Relaxed point defects in LaCo9Si4 (I4/mcm)

Each is one defect in a periodic cell, named by the atoms that it adds and removes. Nearby atoms may have rearranged, and its site needn't be the most stable one. Unless it was free, the lattice is the bulk crystal's, which may come from another functional.

One interstitial H atom (Co36HLa4Si16, net moment 41.2 μB), relaxed in r2SCAN with the lattice free:
57
Lattice="-7.7432 0 0 0 -7.7432 0 0 0 11.6117" pbc="T T T"
Si -5.124 -6.46 1.427
Si -1.251 -5.183 1.427
Si -6.401 -2.588 1.427
Si -2.529 -1.31 1.427
Co -2.843 -6.774 2.077
Co -6.714 -4.868 2.077
Co -0.938 -2.903 2.077
Co -4.809 -0.997 2.077
La -3.826 -3.885 2.888
La -7.698 -0.014 2.892
Co -4.809 -6.771 3.709
Co -0.941 -4.868 3.709
Co -6.712 -2.903 3.709
Co -2.844 -1 3.709
Si -2.536 -6.459 4.355
Si -6.4 -5.176 4.355
Si -1.252 -2.595 4.355
Si -5.117 -1.311 4.355
Co -6.119 -7.214 5.798
Co -0.497 -6.178 5.798
Co -4.348 -5.41 5.798
Co -2.302 -4.407 5.798
Co -7.698 -3.885 5.798
Co -5.351 -3.364 5.798
Co -3.305 -2.361 5.798
Co -7.155 -1.593 5.798
Co -1.534 -0.556 5.798
H -7.698 -0.014 5.798
Co -3.826 -0.014 5.798
Si -2.536 -6.459 7.242
Si -6.4 -5.176 7.242
Si -1.252 -2.595 7.242
Si -5.117 -1.311 7.242
Co -4.809 -6.771 7.888
Co -0.941 -4.868 7.888
Co -6.712 -2.903 7.888
Co -2.844 -1 7.888
La -3.826 -3.885 8.708
La -7.698 -0.014 8.705
Co -2.843 -6.774 9.52
Co -6.714 -4.868 9.52
Co -0.938 -2.903 9.52
Co -4.809 -0.997 9.52
Si -5.124 -6.46 10.169
Si -1.251 -5.183 10.169
Si -6.401 -2.588 10.169
Si -2.529 -1.31 10.169
Co -1.481 -7.234 11.604
Co -7.175 -6.231 11.604
Co -3.303 -5.412 11.604
Co -5.353 -4.409 11.604
Co -7.698 -3.885 11.604
Co -2.3 -3.362 11.604
Co -4.35 -2.359 11.604
Co -0.478 -1.54 11.604
Co -6.172 -0.537 11.604
Co -3.826 -0.014 11.604
